Relaxed structures: Fm-3m Au(110) on Pbcn CaB2O4(001)

4 cells of Au(110) on 1 of CaB2O4(001), with [001] along [010]; the film is strained by +4.0% and −0.1% in the plane and −2.4% along its normal. The learned potential PET-MAD placed the film on the substrate, for up to three pairs of terminations. DFT then relaxed up to 6 Å on each side of the interface, with the rest of the substrate held and the rest of the film rigid, and the same atoms of each slab alone.

The interface (Au32B24Ca12O48), relaxed in r2SCAN+rVV10:
116
Lattice="4.2764 0 0 0 11.6217 0 0 0 43.2" pbc="T T F"
O 1.143 0.951 7.279
B 1.548 2.208 7.253
O 2.939 2.421 7.279
O 0.8 3.383 7.281
B 3.686 3.597 7.252
O 3.28 4.854 7.273
Ca 3.379 0.091 8.018
Ca 1.238 5.715 8.015
O 0.584 8.207 8.212
O 2.722 9.221 8.216
B 3.49 8.093 8.52
B 1.351 9.335 8.522
O 3.035 6.958 9.018
O 0.894 10.467 9.024
O 3.296 1.006 10.091
O 1.158 4.804 10.089
B 2.865 2.239 10.312
B 0.726 3.57 10.31
O 1.483 2.417 10.452
O 3.622 3.392 10.452
Ca 3.125 5.844 11.041
Ca 0.986 11.585 11.044
O 3.606 8.224 11.738
O 1.468 9.208 11.743
B 0.714 8.051 11.843
B 2.852 9.381 11.843
O 1.151 6.813 12.002
O 3.289 10.62 12.002
O 0.988 1.002 13.141
O 3.126 4.809 13.141
B 1.423 2.235 13.343
B 3.561 3.575 13.343
O 2.809 2.413 13.474
O 0.671 3.398 13.474
Ca 3.301 0 14.098
Ca 1.163 5.811 14.098
O 0.671 8.224 14.721
O 2.809 9.209 14.721
B 3.561 8.046 14.853
B 1.423 9.386 14.853
O 3.126 6.813 15.054
O 0.988 10.62 15.054
O 3.289 1.002 16.193
O 1.151 4.809 16.193
B 2.853 2.235 16.395
B 0.715 3.575 16.395
O 1.467 2.413 16.526
O 3.605 3.398 16.526
Ca 0.975 0 17.15
Ca 3.114 5.811 17.15
O 3.605 8.224 17.773
O 1.467 9.209 17.773
B 0.715 8.046 17.905
B 2.853 9.386 17.905
O 1.151 6.813 18.106
O 3.289 10.62 18.106
O 0.971 1.007 19.239
O 3.109 4.803 19.239
B 1.406 2.238 19.447
B 3.544 3.571 19.447
O 2.791 2.412 19.583
O 0.652 3.396 19.581
Ca 3.293 0.012 20.2
Ca 1.157 5.796 20.197
O 0.643 8.231 20.78
O 2.781 9.199 20.79
B 3.538 8.041 20.927
B 1.399 9.388 20.932
O 3.117 6.802 21.143
O 0.976 10.628 21.144
O 3.34 1.045 22.294
O 1.197 4.758 22.29
B 2.893 2.248 22.615
B 0.756 3.551 22.612
O 1.507 2.397 22.794
O 3.648 3.402 22.802
Ca 3.15 5.803 23.228
Ca 0.99 11.599 23.242
O 3.642 8.2 23.642
O 1.495 9.183 23.585
B 0.749 8.035 23.801
B 2.877 9.349 23.775
O 3.293 10.587 24.008
O 1.201 6.82 24.059
Au 2.378 1.571 26.167
Au 2.364 4.363 26.178
Au 2.332 7.229 26.267
Au 2.405 10.321 26.304
Au 0.271 0.127 27.409
Au 0.233 2.967 27.392
Au 0.189 5.813 27.419
Au 0.231 8.771 27.354
Au 2.38 1.501 28.97
Au 2.357 4.423 28.977
Au 2.379 7.332 28.977
Au 2.354 10.213 28.993
Au 0.221 0.052 30.316
Au 0.23 2.961 30.301
Au 0.238 5.871 30.318
Au 0.228 8.768 30.31
Au 2.367 1.506 31.772
Au 2.367 4.411 31.772
Au 2.367 7.316 31.772
Au 2.367 10.222 31.772
Au 0.228 0.053 33.122
Au 0.228 2.958 33.122
Au 0.228 5.863 33.122
Au 0.228 8.769 33.122
Au 2.368 1.502 34.728
Au 2.368 4.407 34.728
Au 2.368 7.313 34.728
Au 2.368 10.218 34.728
Au 0.232 0.048 35.887
Au 0.232 2.954 35.887
Au 0.232 5.859 35.887
Au 0.232 8.765 35.887

The strained slab of Fm-3m Au(110) alone (Au32), relaxed in r2SCAN+rVV10:
32
Lattice="4.2764 0 0 0 11.6217 0 0 0 23.04" pbc="T T F"
Au 2.379 1.5 6.669
Au 2.379 4.405 6.669
Au 2.379 7.311 6.669
Au 2.379 10.216 6.669
Au 0.24 0.047 7.827
Au 0.24 2.953 7.827
Au 0.24 5.858 7.827
Au 0.24 8.763 7.827
Au 2.375 1.498 9.437
Au 2.375 4.404 9.437
Au 2.375 7.309 9.437
Au 2.375 10.215 9.437
Au 0.236 0.046 10.774
Au 0.236 2.951 10.774
Au 0.236 5.857 10.774
Au 0.236 8.762 10.774
Au 2.374 1.498 12.256
Au 2.374 4.403 12.256
Au 2.374 7.309 12.256
Au 2.374 10.214 12.256
Au 0.236 0.045 13.606
Au 0.236 2.95 13.606
Au 0.236 5.856 13.606
Au 0.236 8.761 13.606
Au 2.375 1.494 15.212
Au 2.375 4.4 15.212
Au 2.375 7.305 15.212
Au 2.375 10.211 15.212
Au 0.239 0.041 16.371
Au 0.239 2.946 16.371
Au 0.239 5.852 16.371
Au 0.239 8.757 16.371
